Relaxed structures from a DFT study of one CH4 molecule in hydrogenated amorphous silicon carbide (SiC:H) with 42% H (modelled as Si40C44H60)

They can include metastable forms, forms that only their symmetry keeps from distorting, and reference structures, such as a clean host or a free molecule. Many lattices were held, and may come from another functional. Learned potentials proposed many of the starting structures, and made any amorphous part.

A cell of the film with one added CH4 (45 C, 64 H and 40 Si atoms), relaxed in r2SCAN+rVV10:
149
Lattice="10.943 0.0954 0.0464 0.0958 11.2304 -0.11 0.0471 -0.1086 11.5707" pbc="T T T"
Si 9.613 3.126 0.024
Si 8.379 5.752 0.045
H 0.731 7.337 0.02
C 7.876 3.959 0.056
H 7.124 7.881 0.089
H 3.068 1.064 0.165
C 6.861 6.824 0.218
H 5.603 11.021 0.225
Si 4.011 4.335 0.373
H 10.094 9.728 0.4
C 10.889 10.464 0.554
Si 1.599 9.522 0.698
Si 3.057 6.867 0.84
C 1.383 7.677 0.828
H 2.77 3.824 1.031
H 10.586 5.938 1.094
C 4.478 8.053 1.162
C 6.986 1.791 1.479
C 9.567 5.906 1.494
H 8.328 9.011 1.478
H 10.659 11.033 1.463
H 6.036 1.247 1.579
Si 6.91 3.702 1.672
C 5.328 4.806 1.668
Si 5.811 6.73 1.733
H 0.331 2.841 1.797
C 10.176 2.961 1.809
H 0.904 7.399 1.769
H 6.86 9.971 1.786
H 8.477 10.718 1.908
H 2.978 5.929 1.996
H 9.406 6.866 1.986
H 2.917 11.176 1.961
C 7.9 9.816 2.076
C 2.519 10.177 2.182
H 7.582 1.427 2.329
H 9.818 2.056 2.316
H 4.848 4.507 2.608
Si 3.864 8.974 2.649
Si 9.543 4.491 2.724
H 10.285 8.475 2.787
H 7.663 7.552 3.044
H 1.848 10.295 3.042
H 7.941 9.56 3.129
C 7.774 4.205 3.303
H 4.679 1.061 3.381
C 6.696 7.157 3.384
H 3.153 7.855 3.37
C 10.464 8.148 3.813
H 9.363 0.119 3.854
H 7.811 3.295 3.931
H 10.474 4.771 3.856
H 10.255 7.082 3.904
C 4.994 9.646 3.927
H 4.614 5.552 4.003
H 0.597 8.184 3.966
H 0.19 10.831 3.996
H 2.163 1.409 4.128
H 5.317 2.724 4.325
H 7.545 0.416 4.407
Si 7.004 5.612 4.367
Si 5.113 0.189 4.501
C 10.143 10.98 4.512
Si 6.213 8.479 4.694
C 5.182 5.34 4.919
Si 9.634 9.268 5.038
H 2.658 3.676 5.084
C 6.801 0.598 5.189
H 9.239 5.784 5.231
H 2.472 9.015 5.308
H 6.864 1.658 5.444
H 2.912 6.636 5.383
Si 4.969 3.595 5.467
C 7.79 9.107 5.52
Si 3.881 9.484 5.466
Si 2.51 1.381 5.58
H 9.835 2.26 5.599
H 0.995 5.762 5.849
C 8.286 5.939 5.759
C 3.845 0.119 5.907
C 3.133 3.162 5.951
Si 10.166 0.891 6.084
H 0.287 4.171 6.087
Si 4.216 6.459 6.087
H 1.334 10.819 6.108
C 5.008 8.136 6.236
C 1.058 0.641 6.516
Si 7.424 10.727 6.516
C 0.814 4.985 6.6
Si 8.416 7.702 6.646
C 10.112 8.64 6.747
C 6.262 3.647 6.826
H 0.11 7.99 6.752
Si 7.934 4.547 7.054
H 6.496 2.646 7.198
Si 2.415 4.314 7.32
H 9.996 3.081 7.371
H 0.14 5.387 7.365
C 8.958 0.274 7.456
H 5.309 1.617 7.504
Si 4.53 0.388 7.593
C 3.808 5.553 7.68
C 5.985 10.385 7.817
C 9.114 3.293 7.982
H 1.373 7.097 8.001
Si 5.741 8.483 7.956
H 2.813 9.42 8.044
Si 9.931 9.978 8.111
Si 5.127 4.298 8.188
Si 1.381 0.638 8.342
C 7.467 7.754 8.271
Si 8.684 1.63 8.841
H 0.536 1.754 8.806
H 9.529 3.902 8.793
Si 7.727 5.957 8.815
C 3.227 0.857 8.929
C 1.685 7.311 9.028
C 0.526 10.422 9.019
C 2.15 3.678 9.08
Si 3.407 6.566 9.23
Si 1.888 9.156 9.214
Si 3.739 2.7 9.341
H 1.225 3.147 9.275
Si 8.193 9.147 9.424
C 6.272 4.931 9.497
C 4.849 7.767 9.496
Si 6.564 10.902 9.504
H 2.109 4.58 9.7
H 10.009 5.348 9.744
H 0.953 6.841 9.69
C 7.033 1.505 9.755
H 9.623 7.052 9.941
C 9.202 6.044 9.973
Si 6.535 3.28 10.395
Si 5.57 6.301 10.508
Si 3.468 0.039 10.629
C 9.544 1.441 10.603
Si 10.951 0.253 10.773
H 8.632 8.654 10.753
C 2.739 9.61 10.777
C 5.289 10.561 10.822
C 4.77 2.869 10.935
H 1.218 0.998 10.965
H 10.648 3.95 10.996
C 3.78 5.79 10.955
Si 4.477 8.871 11.003
Si 7.87 1.032 11.405
H 7.922 10.804 11.478
H 4.77 1.979 11.569

A cell of the film with one added CH4 (45 C, 64 H and 40 Si atoms), relaxed in r2SCAN+rVV10:
149
Lattice="10.943 0.0954 0.0464 0.0958 11.2304 -0.11 0.0471 -0.1086 11.5707" pbc="T T T"
H 4.727 2.103 0.003
Si 8.383 5.734 0.05
H 0.739 7.309 0.014
Si 9.593 3.095 0.055
C 7.869 3.944 0.064
H 7.168 7.886 0.105
H 7.905 10.865 0.087
H 3.072 1.072 0.165
C 6.881 6.83 0.21
H 5.61 11.003 0.223
Si 4.019 4.353 0.326
H 10.069 9.678 0.408
C 10.862 10.419 0.56
Si 1.59 9.502 0.695
Si 3.087 6.881 0.801
C 1.397 7.653 0.818
H 2.754 3.831 0.903
H 10.579 5.902 1.125
C 4.494 8.073 1.136
C 6.957 1.773 1.49
C 9.555 5.876 1.512
H 10.624 10.993 1.466
H 6 1.239 1.564
C 5.315 4.814 1.644
Si 6.879 3.689 1.668
Si 5.814 6.741 1.711
H 0.932 7.364 1.764
H 0.256 2.741 1.868
C 10.106 2.917 1.855
H 3.064 5.952 1.946
H 2.896 11.171 1.948
H 9.391 6.838 1.995
C 2.511 10.168 2.176
H 7.534 1.389 2.347
H 9.694 2.025 2.344
H 1.337 4.677 2.373
H 4.835 4.527 2.587
Si 3.879 8.984 2.627
Si 9.477 4.466 2.747
H 10.194 8.487 2.732
H 7.659 7.609 3.011
H 1.848 10.28 3.043
H 2.817 4.064 3.118
C 7.71 4.199 3.3
C 1.806 4.42 3.322
H 4.663 1.085 3.388
C 6.699 7.184 3.358
H 3.188 7.852 3.351
H 9.35 0.144 3.826
H 1.233 3.632 3.807
C 10.427 8.178 3.755
H 7.744 3.299 3.94
H 10.309 4.761 3.936
H 10.244 7.109 3.868
H 0.564 8.241 3.854
C 5.005 9.669 3.903
H 1.841 5.31 3.954
H 4.597 5.549 3.995
H 0.179 10.858 3.969
H 2.192 1.433 4.151
H 5.292 2.733 4.334
H 7.542 0.425 4.398
Si 6.989 5.63 4.353
Si 5.112 0.207 4.497
C 10.132 11.005 4.486
Si 6.221 8.502 4.668
C 5.17 5.351 4.911
Si 9.622 9.289 5.003
C 6.801 0.615 5.182
H 2.679 3.663 5.175
H 9.225 5.797 5.204
H 2.486 9.022 5.276
H 6.87 1.675 5.435
H 2.9 6.662 5.406
Si 3.893 9.491 5.449
Si 4.973 3.605 5.482
C 7.791 9.125 5.495
Si 2.526 1.383 5.606
H 9.848 2.281 5.603
C 8.278 5.947 5.742
C 3.855 0.116 5.911
C 3.161 3.145 6.023
H 0.971 5.819 5.968
Si 10.168 0.903 6.074
H 0.297 4.201 6.1
Si 4.218 6.472 6.083
H 1.332 10.818 6.109
C 5.019 8.145 6.217
C 1.058 0.641 6.517
Si 7.429 10.74 6.505
Si 8.421 7.712 6.62
C 0.815 4.987 6.663
H 0.116 8.002 6.711
C 10.118 8.653 6.71
C 6.278 3.656 6.823
Si 7.949 4.549 7.047
H 6.508 2.652 7.191
C 8.963 0.279 7.447
H 10.007 3.072 7.403
Si 2.429 4.314 7.358
H 5.318 1.619 7.511
H 0.142 5.325 7.458
Si 4.539 0.388 7.595
C 3.825 5.56 7.676
C 6 10.387 7.809
Si 5.757 8.49 7.938
C 9.115 3.285 8
H 1.388 7.11 7.985
H 2.819 9.434 8.039
Si 9.939 9.979 8.089
Si 5.144 4.304 8.188
Si 1.381 0.641 8.346
C 7.484 7.756 8.254
H 0.544 1.761 8.816
H 9.518 3.897 8.815
Si 7.754 5.96 8.808
C 3.231 0.86 8.927
Si 8.69 1.615 8.857
C 1.701 7.319 9.012
C 0.525 10.421 9.015
C 2.168 3.686 9.117
Si 3.429 6.583 9.211
Si 1.894 9.162 9.207
Si 3.755 2.7 9.339
H 1.243 3.152 9.308
Si 8.209 9.147 9.412
C 6.298 4.93 9.491
C 4.869 7.784 9.476
Si 6.566 10.899 9.499
H 2.135 4.58 9.747
H 0.976 6.84 9.674
C 7.046 1.478 9.779
H 10.026 5.336 9.754
C 9.218 6.032 9.984
H 9.642 7.04 9.969
Si 6.552 3.27 10.394
Si 5.598 6.317 10.486
Si 3.469 0.043 10.63
C 9.536 1.411 10.628
H 8.656 8.645 10.734
Si 10.94 0.221 10.786
C 2.738 9.613 10.775
C 5.291 10.565 10.815
C 4.79 2.872 10.922
C 3.81 5.809 10.919
H 1.211 0.957 10.999
H 10.649 3.912 11.047
Si 4.486 8.88 10.987
Si 7.868 0.977 11.447

A cell of the film with one added CH4 (45 C, 64 H and 40 Si atoms), relaxed in r2SCAN+rVV10:
149
Lattice="10.943 0.0954 0.0464 0.0958 11.2304 -0.11 0.0471 -0.1086 11.5707" pbc="T T T"
Si 9.679 3.016 0.031
C 7.956 3.872 0.046
Si 8.48 5.661 0.024
H 0.838 7.221 -0.019
H 3.178 0.963 0.14
H 7.27 7.815 0.099
H 7.97 10.788 0.1
C 6.98 6.76 0.192
H 5.697 10.913 0.223
Si 4.097 4.331 0.277
H 10.149 9.575 0.456
C 10.941 10.319 0.597
H 2.738 4.009 0.743
Si 1.677 9.404 0.693
Si 3.171 6.799 0.798
C 1.48 7.56 0.798
H 10.693 5.807 1.059
C 4.587 7.984 1.134
H 2.253 2.165 1.435
C 7.043 1.711 1.496
C 9.675 5.807 1.465
H 10.725 10.884 1.513
H 6.081 1.184 1.569
C 5.402 4.747 1.622
Si 6.981 3.629 1.658
Si 5.913 6.665 1.696
H 1.003 7.264 1.734
H 0.374 2.73 1.82
C 10.223 2.864 1.819
H 3.066 11.02 1.836
H 3.939 2.432 1.927
H 9.538 6.78 1.936
H 3.108 5.858 1.95
C 2.625 10.068 2.151
H 9.848 1.969 2.331
C 2.918 2.302 2.284
H 7.615 1.326 2.355
H 4.9 4.462 2.554
Si 3.98 8.89 2.63
Si 9.62 4.411 2.711
H 10.267 8.443 2.728
H 2.887 1.427 2.911
H 2.613 3.182 2.854
H 7.764 7.546 2.993
H 1.986 10.284 3.015
C 7.85 4.145 3.281
C 6.808 7.116 3.343
H 4.828 0.998 3.403
H 3.301 7.757 3.358
C 10.511 8.121 3.745
H 10.553 4.688 3.843
H 0.651 8.17 3.83
H 9.483 0.1 3.854
H 7.878 3.242 3.918
H 10.315 7.054 3.851
C 5.099 9.589 3.904
H 4.717 5.484 3.965
H 0.303 10.792 4.021
H 2.02 1.222 4.304
H 5.415 2.66 4.289
Si 7.108 5.562 4.334
H 7.634 0.335 4.406
Si 5.215 0.121 4.515
C 10.247 10.943 4.521
Si 6.324 8.427 4.661
C 5.285 5.276 4.882
Si 9.723 9.224 5.01
H 2.737 3.559 5.062
C 6.902 0.53 5.198
H 9.341 5.712 5.2
H 2.577 8.935 5.27
H 6.968 1.592 5.44
Si 5.068 3.526 5.434
H 3.015 6.571 5.358
Si 3.983 9.405 5.445
C 7.891 9.049 5.495
H 9.946 2.208 5.649
Si 2.569 1.281 5.667
C 8.391 5.865 5.732
H 1.085 5.676 5.802
C 3.933 0.034 5.914
C 3.231 3.075 5.934
Si 10.261 0.83 6.119
H 0.385 4.086 6.078
Si 4.324 6.392 6.052
C 5.119 8.065 6.205
H 1.409 10.745 6.209
Si 7.527 10.658 6.515
C 1.127 0.567 6.621
C 0.915 4.912 6.57
Si 8.527 7.633 6.615
H 0.219 7.93 6.709
C 10.22 8.579 6.714
C 6.36 3.57 6.796
Si 8.037 4.46 7.031
H 6.588 2.565 7.163
Si 2.521 4.252 7.288
H 0.249 5.326 7.334
C 9.048 0.192 7.468
H 5.395 1.54 7.511
H 10.114 3.017 7.463
Si 4.624 0.303 7.597
C 3.922 5.484 7.641
C 6.093 10.31 7.806
Si 5.855 8.417 7.92
C 9.19 3.201 8.02
H 1.487 7.035 7.956
H 2.881 9.364 8.034
Si 10.03 9.894 8.106
Si 5.232 4.225 8.161
C 7.578 7.677 8.241
Si 1.458 0.554 8.426
Si 7.84 5.878 8.785
C 3.322 0.774 8.935
Si 8.768 1.525 8.869
H 0.638 1.664 8.945
H 9.54 3.819 8.855
C 2.253 3.618 9.045
C 1.796 7.231 8.987
C 0.6 10.323 9.063
H 1.318 3.1 9.234
Si 3.531 6.516 9.178
Si 1.973 9.07 9.211
Si 3.832 2.626 9.312
C 4.967 7.72 9.446
Si 8.299 9.06 9.412
C 6.382 4.854 9.472
Si 6.656 10.813 9.5
H 1.077 6.731 9.641
H 2.224 4.517 9.67
H 10.122 5.263 9.722
C 7.12 1.398 9.788
H 9.728 6.964 9.937
C 9.309 5.954 9.953
Si 6.625 3.198 10.386
Si 5.7 6.261 10.458
Si 3.57 -0.06 10.618
C 9.61 1.314 10.639
H 8.746 8.561 10.734
Si 0.067 0.027 10.78
C 2.828 9.515 10.772
C 5.387 10.468 10.814
C 4.848 2.815 10.904
C 3.921 5.779 10.889
H 10.726 3.817 10.987
Si 4.577 8.787 10.98
H 1.283 0.852 11.063
Si 7.942 0.9 11.458
H 4.829 1.936 11.552

A cell of the film with one added CH4 (45 C, 64 H and 40 Si atoms), relaxed in r2SCAN+rVV10:
149
Lattice="11.4474 0.0899 0.2457 0.0923 10.924 -0.1013 0.2457 -0.1011 11.2469" pbc="T T T"
C 1.896 2.479 0.112
Si 3.045 0.992 0.224
H 6.272 9.372 0.362
H 2.834 9.562 0.42
C 2.144 10.409 0.422
C 3.406 5.104 0.781
H 2.694 5.93 0.75
H 5.386 0.643 0.944
C 10.575 2.062 1.032
H 7.348 2.739 1.015
C 9.473 5.048 0.976
C 8.626 8.082 0.953
Si 10.482 8.671 0.98
Si 5.162 5.758 1.056
H 10.48 5.451 1.156
C 4.477 0.994 1.449
H 4.804 7.142 1.381
H 11.303 7.501 1.407
Si 9.541 0.555 1.519
Si 0.74 2.52 1.649
H 3.206 4.606 1.74
H 5.619 3.583 1.846
H 4.692 1.966 1.897
H 9.039 4.852 1.97
Si 1.221 10.41 2.029
H 7.124 10.007 2.134
C 10.809 10.127 2.147
H 4.282 0.288 2.265
H 0.696 3.874 2.266
H 2.115 8.131 2.34
H 7.246 1.079 2.377
C 5.744 4.542 2.369
H 6.817 4.627 2.573
H 5.491 8.148 2.576
Si 7.747 8.766 2.631
C 8.251 1.146 2.809
H 6.494 6.735 2.752
C 1.313 1.206 2.859
H 8.481 2.212 2.913
C 2.18 9.057 2.928
H 3.234 9.364 2.909
H 2.372 1.396 3.083
C 6.3 7.722 3.172
H 10.782 7.92 3.528
H 8.639 6.195 3.596
H 3.434 5.088 3.682
H 0.795 1.304 3.816
Si 10.492 9.334 3.844
H 4.453 1.993 3.939
H 7.903 3.529 4.029
Si 4.774 4.496 3.961
H 1.94 8.809 3.96
H 10.618 4.394 4.1
H 0.829 6.873 4.08
C 8.685 9.397 4.176
Si 8.28 0.423 4.557
H 10.559 1.492 4.57
H 5.049 9.913 4.607
C 4.587 2.764 4.704
C 8.753 6.278 4.686
Si 5.569 7.37 4.87
H 4.153 7.84 4.935
C 0.426 6.537 5.034
C 7.719 3.513 5.107
Si 10.453 5.453 5.149
C 5.607 5.564 5.231
H 0.941 9.973 5.174
C 9.832 1.366 5.377
H 1.994 2.141 5.397
Si 8.429 7.975 5.442
H 1.201 5.966 5.549
C 11.364 9.684 5.53
Si 6.179 2.511 5.638
Si 7.421 5.278 5.556
H 2.698 5.143 5.686
C 6.747 0.72 5.752
Si 5.848 10.001 5.867
Si 3.206 2.722 6.032
Si 9.218 3.016 6.107
C 6.665 8.23 6.112
H 8.193 9.96 6.266
Si 11.348 8.018 6.445
C 3.073 4.516 6.497
Si 10.305 0.027 6.623
C 10.265 4.562 6.8
Si 4.835 4.981 6.855
C 9.569 7.744 6.955
C 8.738 10.398 7.088
H 0.85 2.757 7.293
C 5.765 3.372 7.305
H 4.303 8.891 7.325
H 2.459 4.675 7.384
C 7.622 5.67 7.429
C 4.817 9.855 7.407
Si 7.546 0.915 7.458
H 1.667 6.906 7.53
H 4.052 10.611 7.539
C 3.413 1.883 7.749
C 8.478 2.526 7.669
C 0.929 7.688 7.747
H 2.894 0.927 7.836
Si 9.363 6.046 7.763
Si 6.59 7.261 7.806
H 4.045 7.014 7.955
H 1.507 8.598 7.958
Si 11.456 3.917 8.122
Si 7.31 3.952 8.127
C 4.944 6.403 8.074
H 0.4 0.631 8.241
Si 8.878 8.974 8.194
H 2.769 2.563 8.335
H 0.853 4.957 8.316
C 10.811 0.4 8.38
Si 5.098 2.187 8.605
Si 9.684 1.839 8.881
Si 5.901 9.962 8.94
C 6.462 0.805 8.985
H 2.052 10.153 8.956
H 4.905 5.995 9.089
C 7.266 8.596 9.101
H 2.715 4.4 9.534
C 9.863 6.325 9.616
Si 11.519 7.381 9.635
H 3.066 8.313 9.574
Si 10.19 10.083 9.644
C 10.831 3.042 9.737
H 10.364 5.373 9.861
H 3.093 6.569 9.903
H 3.85 0.72 10.11
H 5.034 9.75 10.117
Si 7.957 1.165 10.236
H 0.944 6.381 10.174
Si 1.275 10.273 10.221
C 5.029 3.099 10.255
H 6.533 6.386 10.256
C 3.254 7.552 10.331
Si 6.773 3.958 10.351
Si 0.531 1.727 10.498
C 11.41 9.025 10.541
Si 3.313 3.75 10.731
H 4.283 7.662 10.678
H 5.229 2.301 10.982
Si 7.855 9.073 10.992
C 8.93 10.673 11.017
C 6.867 5.709 11.055
C 7.947 2.767 11.229
H 2.567 7.676 11.165
Si 8.739 6.275 11.312
Si 9.797 3.282 11.377

A cell of the film with one added CH4 (45 C, 64 H and 40 Si atoms), relaxed in r2SCAN+rVV10:
149
Lattice="11.4474 0.0899 0.2457 0.0923 10.924 -0.1013 0.2457 -0.1011 11.2469" pbc="T T T"
C 1.936 2.476 0.164
Si 3.073 0.961 0.254
H 6.294 9.399 0.356
H 2.828 9.475 0.361
C 2.17 10.355 0.4
C 3.392 5.401 0.503
H 5.384 0.526 0.991
C 10.596 2.042 1.038
H 7.365 2.731 1.046
C 9.499 5.033 0.998
Si 5.166 5.866 0.974
C 8.627 8.071 0.963
Si 10.482 8.655 0.969
H 10.506 5.427 1.197
H 4.896 7.293 1.22
H 11.298 7.479 1.38
Si 9.55 0.538 1.519
C 4.494 0.929 1.491
H 2.912 5.379 1.495
Si 0.75 2.485 1.672
H 5.357 3.666 1.803
H 4.761 1.894 1.927
H 9.045 4.837 1.983
Si 1.218 10.344 1.997
H 7.084 9.979 2.142
C 10.8 10.099 2.142
H 2.016 8.049 2.164
H 4.267 0.245 2.318
H 0.703 3.817 2.335
C 5.587 4.606 2.329
H 7.252 1.057 2.37
H 6.674 4.58 2.488
H 5.452 8.102 2.624
Si 7.714 8.744 2.641
C 1.315 1.141 2.845
C 8.253 1.13 2.809
H 6.462 6.692 2.8
C 2.113 8.912 2.836
H 8.476 2.198 2.914
H 3.181 9.164 2.877
H 2.368 1.355 3.075
C 6.279 7.688 3.204
H 10.71 7.88 3.499
H 8.609 6.172 3.619
H 3.35 5.119 3.74
H 0.784 1.232 3.796
H 1.818 8.595 3.833
Si 10.441 9.298 3.827
H 4.382 2.034 3.985
H 7.87 3.534 4.046
Si 4.708 4.542 3.985
H 0.778 6.842 4.048
H 10.584 4.363 4.112
C 8.644 9.382 4.18
H 2.307 10.889 4.514
Si 8.268 0.418 4.563
H 10.549 1.49 4.568
H 5.205 9.831 4.59
C 4.555 2.808 4.741
C 8.736 6.259 4.707
Si 5.573 7.375 4.918
C 0.404 6.51 5.016
H 4.16 7.852 4.99
C 7.698 3.509 5.128
H 0.867 9.89 5.09
Si 10.432 5.428 5.156
C 5.584 5.57 5.277
C 9.825 1.357 5.377
H 1.942 2.317 5.425
H 1.192 5.937 5.507
Si 8.427 7.954 5.463
H 3.015 9.591 5.501
C 11.298 9.637 5.499
C 2.785 10.655 5.455
H 3.615 0.303 5.613
Si 7.404 5.272 5.59
Si 6.154 2.522 5.665
C 6.742 0.727 5.773
H 2.711 5.235 5.787
Si 5.907 9.972 5.898
Si 3.179 2.801 6.087
Si 9.207 3.004 6.116
C 6.685 8.205 6.162
H 8.203 9.956 6.271
H 2.042 0.009 6.384
Si 11.338 7.995 6.43
Si 10.395 10.936 6.513
C 3.076 4.583 6.582
C 10.261 4.546 6.811
Si 4.837 5.01 6.93
C 9.573 7.725 6.972
C 8.737 10.394 7.099
H 0.863 2.756 7.309
C 5.764 3.381 7.346
H 4.308 8.924 7.366
C 4.871 9.86 7.434
Si 7.544 0.911 7.481
H 2.47 4.731 7.475
C 7.626 5.66 7.471
H 1.683 6.904 7.49
H 4.148 10.654 7.584
C 8.483 2.516 7.686
C 0.955 7.694 7.713
C 3.406 1.931 7.799
Si 9.377 6.033 7.787
H 2.894 0.975 7.9
Si 6.604 7.257 7.861
H 1.548 8.598 7.908
H 4.042 7.058 8.045
Si 11.46 3.912 8.13
H 0.411 0.634 8.238
Si 7.32 3.939 8.159
C 4.937 6.435 8.171
Si 8.894 8.968 8.201
H 0.841 4.964 8.32
C 10.824 0.394 8.371
H 2.786 2.612 8.407
Si 5.102 2.198 8.649
Si 9.698 1.831 8.89
H 2.087 10.116 8.941
C 6.468 0.798 9.023
Si 5.925 9.941 8.975
C 7.3 8.59 9.131
H 4.88 6.035 9.192
H 2.71 4.267 9.485
C 9.93 6.317 9.636
Si 11.586 7.392 9.623
Si 10.207 10.079 9.64
C 10.85 3.032 9.75
H 10.425 5.362 9.883
H 3.887 0.716 10.14
H 1.109 6.459 10.139
H 5.016 9.663 10.115
H 6.621 6.365 10.226
Si 1.303 10.262 10.2
Si 7.974 1.158 10.257
C 5.05 3.102 10.31
Si 6.799 3.943 10.383
Si 0.567 1.727 10.508
C 11.427 9.024 10.534
Si 3.326 3.77 10.742
H 5.242 2.296 11.03
C 6.924 5.702 11.05
Si 7.875 9.067 11.001
C 8.953 10.663 11.021
H 3.175 6.148 11.228
C 7.969 2.754 11.261
Si 8.78 6.266 11.324
Si 9.819 3.268 11.394

A cell of the film with one added CH4 (45 C, 64 H and 40 Si atoms), relaxed in r2SCAN+rVV10:
149
Lattice="11.4474 0.0899 0.2457 0.0923 10.924 -0.1013 0.2457 -0.1011 11.2469" pbc="T T T"
C 1.913 2.49 0.197
Si 3.046 0.963 0.269
C 3.502 5.38 0.425
H 6.246 9.419 0.351
H 2.827 9.473 0.365
C 2.158 10.344 0.425
Si 5.24 5.856 0.92
C 8.586 8.076 0.945
H 5.372 0.525 0.956
C 10.572 2.014 1.023
H 7.335 2.714 1.023
C 9.463 5.016 0.985
Si 10.431 8.68 0.957
H 1.044 5.507 1.138
H 10.469 5.395 1.18
H 4.951 7.276 1.188
H 11.19 7.48 1.308
H 3.092 5.339 1.438
Si 9.537 0.524 1.52
C 4.493 0.933 1.472
Si 0.701 2.445 1.702
H 5.455 3.658 1.76
H 4.768 1.903 1.89
H 9.006 4.83 1.971
Si 1.233 10.343 2.034
C 1.081 5.944 2.135
H 1.527 6.934 2.068
H 7.095 9.992 2.151
C 10.807 10.089 2.158
H 4.282 0.254 2.307
C 5.663 4.603 2.287
H 7.249 1.065 2.377
H 0.521 3.701 2.433
H 2.874 8.522 2.427
H 6.748 4.593 2.457
H 5.45 8.131 2.609
Si 7.719 8.748 2.638
C 8.252 1.128 2.811
H 1.674 5.315 2.796
H 11.521 6.112 2.775
H 6.451 6.714 2.781
C 1.302 1.126 2.867
H 8.489 2.193 2.914
H 2.358 1.337 3.087
C 2.25 9.141 3.08
C 6.269 7.707 3.193
H 8.637 6.184 3.624
H 10.777 7.887 3.563
H 3.418 5.104 3.675
H 2.932 9.745 3.694
H 0.787 1.187 3.829
H 1.733 8.473 3.766
H 4.459 2.006 3.913
Si 4.764 4.523 3.932
Si 10.479 9.304 3.854
H 7.898 3.542 4.034
H 10.627 4.402 4.148
H 0.879 6.861 4.229
C 8.671 9.378 4.182
Si 8.274 0.412 4.56
H 10.553 1.491 4.573
H 5.071 9.892 4.593
C 4.593 2.782 4.673
C 8.75 6.272 4.714
Si 5.557 7.369 4.896
H 4.141 7.837 4.975
C 7.714 3.514 5.114
C 0.414 6.528 5.148
Si 10.444 5.453 5.198
C 5.596 5.56 5.244
H 0.939 9.938 5.172
C 9.826 1.36 5.379
H 2 2.142 5.37
Si 8.421 7.966 5.465
C 11.354 9.672 5.536
Si 6.172 2.514 5.632
Si 7.413 5.276 5.579
H 2.701 5.142 5.671
H 1.151 5.947 5.704
C 6.737 0.718 5.752
Si 5.845 9.994 5.866
Si 3.211 2.722 6.008
Si 9.209 3.006 6.116
C 6.656 8.221 6.134
H 8.19 9.954 6.262
C 3.062 4.511 6.485
Si 11.337 8.035 6.497
Si 10.301 0.023 6.625
C 10.246 4.55 6.833
Si 4.813 4.981 6.875
C 9.559 7.74 6.988
C 8.731 10.391 7.087
H 0.848 2.756 7.299
C 5.753 3.368 7.308
H 4.282 8.886 7.305
H 2.43 4.661 7.361
C 4.8 9.847 7.391
Si 7.534 0.901 7.461
C 7.613 5.667 7.461
H 1.684 6.945 7.53
H 4.036 10.603 7.527
C 3.417 1.868 7.723
C 8.468 2.509 7.675
H 2.89 0.916 7.8
Si 9.364 6.042 7.798
Si 6.565 7.255 7.832
C 0.958 7.73 7.771
H 4.002 7.027 8.002
H 1.547 8.631 7.981
Si 7.303 3.933 8.13
Si 11.452 3.911 8.138
C 4.9 6.408 8.122
H 0.394 0.624 8.249
Si 8.855 8.974 8.205
H 2.771 2.551 8.304
H 0.852 4.955 8.319
C 10.804 0.395 8.383
Si 5.093 2.17 8.601
Si 9.68 1.83 8.888
Si 5.867 9.939 8.936
C 6.448 0.779 8.99
H 2.089 10.117 8.973
H 4.848 6.005 9.143
C 7.246 8.592 9.109
H 2.699 4.218 9.461
C 9.933 6.325 9.641
Si 10.175 10.082 9.64
Si 11.579 7.408 9.658
C 10.836 3.029 9.75
H 10.428 5.368 9.883
H 3.823 0.724 10.138
H 4.963 9.673 10.082
Si 7.951 1.142 10.241
H 6.638 6.345 10.166
H 1.1 6.481 10.183
Si 1.29 10.27 10.219
C 5.046 3.059 10.267
Si 6.793 3.92 10.348
Si 0.558 1.728 10.514
C 11.399 9.051 10.539
Si 3.341 3.744 10.716
H 5.247 2.245 10.974
C 6.955 5.688 10.988
Si 7.824 9.071 10.992
C 8.92 10.654 11.021
C 7.948 2.734 11.241
H 3.253 6.139 11.204
Si 8.779 6.263 11.303
Si 9.795 3.25 11.389
